Relaxed structures: Ba2IrCuO6

In Ba2IrCuO6, one Ba atom in 6 was replaced by K or Sr. All runs used one cell of 30 atoms, in which the atoms and the lattice relaxed.

Ba2IrCuO6 (I4/m), spin-polarized, not the ground state, relaxed in r2SCAN:
{"group": "I4/m", "cell": {"a": 5.553, "c": 8.618}, "sites": [["Ba", "4d", 0, 0.5, 0.25], ["Cu", "2a", 0, 0, 0], ["Ir", "2b", 0, 0, 0.5], ["O", "4e", 0, 0, 0.2759], ["O", "8h", 0.2386, 0.7432, 0.5]]}

Ba2IrCuO6 (I4/m), spin-polarized, not the ground state, relaxed in PBEsol:
{"group": "I4/m", "cell": {"a": 5.524, "c": 8.554}, "sites": [["Ba", "4d", 0, 0.5, 0.25], ["Cu", "2a", 0, 0, 0], ["Ir", "2b", 0, 0, 0.5], ["O", "4e", 0, 0, 0.274], ["O", "8h", 0.2218, 0.7286, 0.5]]}

K substituting for Ba in Ba2IrCuO6 (I4/m), 1 in 6, spin-polarized, not the ground state, relaxed in r2SCAN:
{"group": "I-4", "cell": {"a": 5.512, "c": 26.042}, "sites": [["Ba", "2d", 0, 0.5, 0.75], ["Ba", "4f", 0, 0.5, 0.0852], ["Ba", "4f", 0, 0.5, 0.5844], ["Cu", "2a", 0, 0, 0], ["Cu", "4e", 0, 0, 0.3288], ["Ir", "2b", 0, 0, 0.5], ["Ir", "4e", 0, 0, 0.168], ["K", "2c", 0, 0.5, 0.25], ["O", "4e", 0, 0, 0.0934], ["O", "4e", 0, 0, 0.2408], ["O", "4e", 0, 0, 0.4262], ["O", "8g", 0.2305, 0.7344, 0.4999], ["O", "8g", 0.2405, 0.7448, 0.834], ["O", "8g", 0.2456, 0.7505, 0.166]]}

K substituting for Ba in Ba2IrCuO6 (I4/m), 1 in 6, spin-polarized, not the ground state, relaxed in PBEsol (doubtful):
{"group": "I-4", "cell": {"a": 5.483, "c": 25.821}, "sites": [["Ba", "2b", 0, 0, 0.5], ["Ba", "4e", 0, 0, 0.1631], ["Ba", "4e", 0, 0, 0.3349], ["Cu", "2d", 0, 0.5, 0.75], ["Cu", "4f", 0, 0.5, 0.072], ["Ir", "2c", 0, 0.5, 0.25], ["Ir", "4f", 0, 0.5, 0.5811], ["K", "2a", 0, 0, 0], ["O", "4f", 0, 0.5, 0.1763], ["O", "4f", 0, 0.5, 0.5068], ["O", "4f", 0, 0.5, 0.657], ["O", "8g", 0.2117, 0.2189, 0.2474], ["O", "8g", 0.2331, 0.2403, 0.5848], ["O", "8g", 0.2387, 0.2463, 0.9145]]}

Sr substituting for Ba in Ba2IrCuO6 (I4/m), 1 in 6, spin-polarized, not the ground state, relaxed in r2SCAN:
{"group": "I-4", "cell": {"a": 5.518, "c": 25.938}, "sites": [["Ba", "2d", 0, 0.5, 0.75], ["Ba", "4f", 0, 0.5, 0.0844], ["Ba", "4f", 0, 0.5, 0.5835], ["Cu", "2a", 0, 0, 0], ["Cu", "4e", 0, 0, 0.3306], ["Ir", "2b", 0, 0, 0.5], ["Ir", "4e", 0, 0, 0.1683], ["O", "4e", 0, 0, 0.0938], ["O", "4e", 0, 0, 0.2428], ["O", "4e", 0, 0, 0.4255], ["O", "8g", 0.2172, 0.7213, 0.1697], ["O", "8g", 0.2214, 0.7266, 0.8324], ["O", "8g", 0.2295, 0.7328, 0.5], ["Sr", "2c", 0, 0.5, 0.25]]}

Sr substituting for Ba in Ba2IrCuO6 (I4/m), 1 in 6, spin-polarized, not the ground state, relaxed in PBEsol (doubtful):
{"group": "I-4", "cell": {"a": 5.44, "c": 26.273}, "sites": [["Ba", "2d", 0, 0.5, 0.75], ["Ba", "4f", 0, 0.5, 0.0856], ["Ba", "4f", 0, 0.5, 0.5819], ["Cu", "2a", 0, 0, 0], ["Cu", "4e", 0, 0, 0.3304], ["Ir", "2b", 0, 0, 0.5], ["Ir", "4e", 0, 0, 0.1684], ["O", "4e", 0, 0, 0.0944], ["O", "4e", 0, 0, 0.2424], ["O", "4e", 0, 0, 0.4263], ["O", "8g", 0.2048, 0.7104, 0.1736], ["O", "8g", 0.2078, 0.7133, 0.8363], ["O", "8g", 0.2104, 0.713, 0.4996], ["Sr", "2c", 0, 0.5, 0.25]]}
